Relaxed structures from a DFT study of Ni(Me-amd) adsorbed on Al/Ni-terminated NiAl(110) precovered with 12.8 Al per nm²

They can include metastable forms and reference structures, such as a clean host or a free molecule. Learned potentials proposed many of the starting structures, and made any amorphous part.

A slab (Al44C4H9N2Ni33), relaxed in rev-vdW-DF2 with the first 32 atoms held:
92
Lattice="9.9787 0 0 -3.3262 9.408 0 0 0 27.5" pbc="T T F"
Ni 0 0 6
Al 2.495 0 6
Ni 4.989 0 6
Al 7.484 0 6
Al -0.832 2.352 6
Ni 1.663 2.352 6
Al 4.158 2.352 6
Ni 6.652 2.352 6
Ni -1.663 4.704 6
Al 0.832 4.704 6
Ni 3.326 4.704 6
Al 5.821 4.704 6
Al -2.495 7.056 6
Ni 0 7.056 6
Al 2.495 7.056 6
Ni 4.989 7.056 6
Al 0.832 1.176 8.037
Ni 3.326 1.176 8.037
Al 5.821 1.176 8.037
Ni 8.316 1.176 8.037
Ni 0 3.528 8.037
Al 2.495 3.528 8.037
Ni 4.989 3.528 8.037
Al 7.484 3.528 8.037
Al -0.832 5.88 8.037
Ni 1.663 5.88 8.037
Al 4.158 5.88 8.037
Ni 6.653 5.88 8.037
Ni -1.663 8.232 8.037
Al 0.832 8.232 8.037
Ni 3.326 8.232 8.037
Al 5.821 8.232 8.037
Ni 0.011 0.015 10.042
Al 7.486 0.001 10.032
Al 9.136 2.352 10.033
Al -2.493 7.058 10.031
Al -0.827 9.4 10.032
Ni 1.657 2.345 10.088
Ni 6.651 2.349 10.084
Al 4.17 2.368 10.079
Al 0.841 4.721 10.077
Ni 3.327 4.705 10.069
Al 5.806 4.689 10.086
Ni 8.3 4.714 10.068
Al 2.487 7.039 10.086
Ni -0.001 7.054 10.083
Ni 4.988 7.053 10.06
Ni 1.679 9.398 10.069
Ni 3.325 1.119 12.02
Ni 8.282 1.19 12.016
Ni -0.055 3.508 12.017
Ni -1.639 8.207 12.01
Al 5.799 1.177 12.146
Al 2.465 3.486 12.1
Al 7.454 3.554 12.136
Al -0.823 5.861 12.144
Al 4.18 5.91 12.098
Ni 6.674 5.933 12.067
Al 0.865 8.213 12.137
Ni 3.369 8.27 12.071
Al 5.849 8.273 12.061
Al 0.823 1.167 12.162
Ni 4.951 3.548 12.214
Ni 1.696 5.853 12.204
Al 4.011 2.136 14.149
Al 9.13 2.332 14.06
Al 0.68 4.5 14.137
Al 7.383 7.171 14.121
Al 4.3 9.347 14.128
Al -0.851 9.384 14.057
Al 5.96 4.916 14.187
Al 2.647 7.248 14.186
Al 3.316 4.678 14.467
Al 6.545 2.396 14.702
Al 0.075 6.971 14.707
Ni 1.521 2.157 14.815
Al 0.092 0.136 15.247
N 1.556 2.189 16.835
H 2.242 4.167 16.838
N 0.282 0.267 17.108
H 5.657 8.041 17.326
C 2.307 3.268 17.467
C 1.036 1.262 17.628
H 3.379 3.016 17.572
C 6.288 8.681 17.96
H 1.911 3.546 18.456
H 7.012 8.02 18.468
H 5.633 9.139 18.72
C 1.284 1.289 19.12
H 2.332 1.528 19.337
H 1.051 0.326 19.583
H 0.661 2.055 19.61

A slab (Al44C4H9N2Ni33), relaxed in rev-vdW-DF2 with the first 32 atoms held:
92
Lattice="9.9787 0 0 -3.3262 9.408 0 0 0 27.5" pbc="T T F"
Ni 0 0 6
Al 2.495 0 6
Ni 4.989 0 6
Al 7.484 0 6
Al -0.832 2.352 6
Ni 1.663 2.352 6
Al 4.158 2.352 6
Ni 6.652 2.352 6
Ni -1.663 4.704 6
Al 0.832 4.704 6
Ni 3.326 4.704 6
Al 5.821 4.704 6
Al -2.495 7.056 6
Ni 0 7.056 6
Al 2.495 7.056 6
Ni 4.989 7.056 6
Al 0.832 1.176 8.037
Ni 3.326 1.176 8.037
Al 5.821 1.176 8.037
Ni 8.316 1.176 8.037
Ni 0 3.528 8.037
Al 2.495 3.528 8.037
Ni 4.989 3.528 8.037
Al 7.484 3.528 8.037
Al -0.832 5.88 8.037
Ni 1.663 5.88 8.037
Al 4.158 5.88 8.037
Ni 6.653 5.88 8.037
Ni -1.663 8.232 8.037
Al 0.832 8.232 8.037
Ni 3.326 8.232 8.037
Al 5.821 8.232 8.037
Al 0.841 4.713 10.039
Al 2.49 7.045 10.039
Ni -0.009 7.063 10.017
Al 2.477 0.001 10.051
Ni 4.98 0.004 10.056
Al 7.485 0.017 10.07
Ni 9.972 0.005 10.08
Ni 1.654 2.349 10.079
Al 9.132 2.346 10.07
Al 4.154 2.361 10.083
Ni 6.637 2.363 10.076
Ni 3.323 4.706 10.093
Al 5.812 4.705 10.083
Ni 8.309 4.711 10.056
Al -2.501 7.072 10.051
Ni 4.989 7.066 10.079
Ni 0.006 3.575 12.035
Al -0.801 5.917 12.046
Al 0.807 8.191 12.047
Ni 3.285 8.211 12.034
Ni 3.295 1.118 12.087
Al 0.81 1.196 12.146
Al 5.788 1.155 12.12
Ni 8.256 1.219 12.105
Al 2.488 3.491 12.138
Ni 4.996 3.524 12.136
Al 7.493 3.566 12.12
Ni 1.719 5.84 12.066
Al 4.191 5.899 12.138
Ni 6.697 5.929 12.088
Al 5.794 8.246 12.146
Ni -1.702 8.259 12.088
Al -0.686 2.507 14.134
Al 0.643 4.807 14.105
Al 2.339 7.199 14.102
Al 4.06 9.22 14.133
Al 4.044 2.219 14.161
Al 5.908 4.857 14.161
Al -2.314 6.879 14.157
Al -0.607 9.299 14.157
Al 9.974 0.003 14.585
Al 6.681 2.333 14.574
Al 3.305 4.718 14.555
Al 0.146 6.962 15.602
Ni -1.76 8.299 15.935
H 2.142 5.6 17.148
N 0.446 6.767 17.479
N -1.428 8.069 17.793
C 1.571 5.997 17.999
H -3.13 9.247 18.086
C -0.42 7.373 18.314
H 1.246 5.135 18.606
H 2.264 6.616 18.595
C -2.375 8.727 18.69
H 1.44 0.07 19.335
H 7.074 8.006 19.338
C -0.267 7.279 19.808
H 0.595 6.677 20.107
H -0.156 8.283 20.243
H -1.17 6.837 20.255

A slab (Al44C4H9N2Ni33), relaxed in rev-vdW-DF2 with the first 32 atoms held:
92
Lattice="9.9787 0 0 -3.3262 9.408 0 0 0 27.5" pbc="T T F"
Ni 0 0 6
Al 2.495 0 6
Ni 4.989 0 6
Al 7.484 0 6
Al -0.832 2.352 6
Ni 1.663 2.352 6
Al 4.158 2.352 6
Ni 6.652 2.352 6
Ni -1.663 4.704 6
Al 0.832 4.704 6
Ni 3.326 4.704 6
Al 5.821 4.704 6
Al -2.495 7.056 6
Ni 0 7.056 6
Al 2.495 7.056 6
Ni 4.989 7.056 6
Al 0.832 1.176 8.037
Ni 3.326 1.176 8.037
Al 5.821 1.176 8.037
Ni 8.316 1.176 8.037
Ni 0 3.528 8.037
Al 2.495 3.528 8.037
Ni 4.989 3.528 8.037
Al 7.484 3.528 8.037
Al -0.832 5.88 8.037
Ni 1.663 5.88 8.037
Al 4.158 5.88 8.037
Ni 6.653 5.88 8.037
Ni -1.663 8.232 8.037
Al 0.832 8.232 8.037
Ni 3.326 8.232 8.037
Al 5.821 8.232 8.037
Al 7.502 0.014 10.044
Al 9.138 2.347 10.044
Al 0.834 4.715 10.046
Al 5.809 4.684 10.048
Al 2.486 7.034 10.045
Ni 5.011 7.04 10.046
Al -2.48 7.074 10.048
Ni 0.019 0.008 10.075
Al 2.502 0.015 10.097
Al 4.146 2.34 10.097
Ni 1.648 2.363 10.075
Ni 6.64 2.351 10.063
Ni 3.325 4.684 10.075
Ni 8.309 4.709 10.077
Ni -0.003 7.068 10.063
Ni 1.666 9.406 10.071
Ni -0.005 3.531 12.038
Ni 6.654 5.879 12.028
Ni 3.319 8.236 11.983
Al 0.847 1.183 12.147
Al 5.808 1.176 12.105
Ni 8.343 1.201 12.082
Al 2.493 3.511 12.147
Al 7.473 3.527 12.104
Ni 4.994 3.551 12.11
Ni 1.648 5.847 12.087
Al -0.834 5.89 12.105
Al 4.162 5.888 12.1
Ni -1.683 8.22 12.108
Al 0.828 8.244 12.106
Al 5.815 8.225 12.099
Ni 3.329 1.174 12.248
Al 2.6 7.125 14.017
Al 4.13 9.29 14.012
Al -0.805 2.466 14.118
Al 0.731 4.636 14.119
Al 5.911 4.798 14.136
Al 7.428 6.941 14.136
Al 2.446 0.152 14.261
Al 3.99 2.344 14.265
Ni 1.693 9.393 14.286
Al 6.61 2.305 14.61
Al 0.033 7.105 14.61
Al 3.336 4.817 14.703
Al 6.548 9.36 14.704
H 1.297 2.617 15.829
N 3 1.397 15.935
N 4.87 0.087 16.298
C 1.928 2.155 16.596
H 3.27 8.344 16.583
C 3.882 0.766 16.81
H 1.278 1.504 17.204
H 2.327 2.967 17.224
C 2.492 8.823 17.189
H 2.002 8.035 17.786
H 6.314 0.125 17.87
C 3.652 0.893 18.291
H 2.655 0.514 18.56
H 3.689 1.948 18.602
H 4.396 0.34 18.868
